Relaxed structures: CuAl with Ga on 3 of 10 Al sites

The cell and atoms relaxed within their starting symmetry. The learned potential PET-MAD chose the sites of any additives.

The crystal (Al7Cu10Ga3), relaxed in r2SCAN:
20
Lattice="6.3305 -0.0052 0.001 2.6011 5.7516 0.0039 2.627 1.6934 7.532" pbc="T T T"
Cu 8.931 5.746 0.008
Cu 3.03 3.272 0.423
Al 4.015 0.988 0.598
Cu 7.057 4.369 0.965
Al 7.456 1.716 1.429
Al 5.12 3.316 1.882
Al 9.09 4.891 2.351
Cu 3.205 2.218 2.799
Ga 6.25 5.61 3.166
Cu 7.21 3.309 3.352
Cu 10.237 6.591 3.771
Cu 4.329 4.109 4.176
Al 5.313 1.822 4.345
Cu 8.362 5.213 4.743
Al 2.44 2.556 5.195
Ga 6.44 4.124 5.654
Al 10.418 5.743 6.109
Cu 4.511 3.068 6.563
Ga 7.582 6.469 6.947
Cu 8.536 4.164 7.133
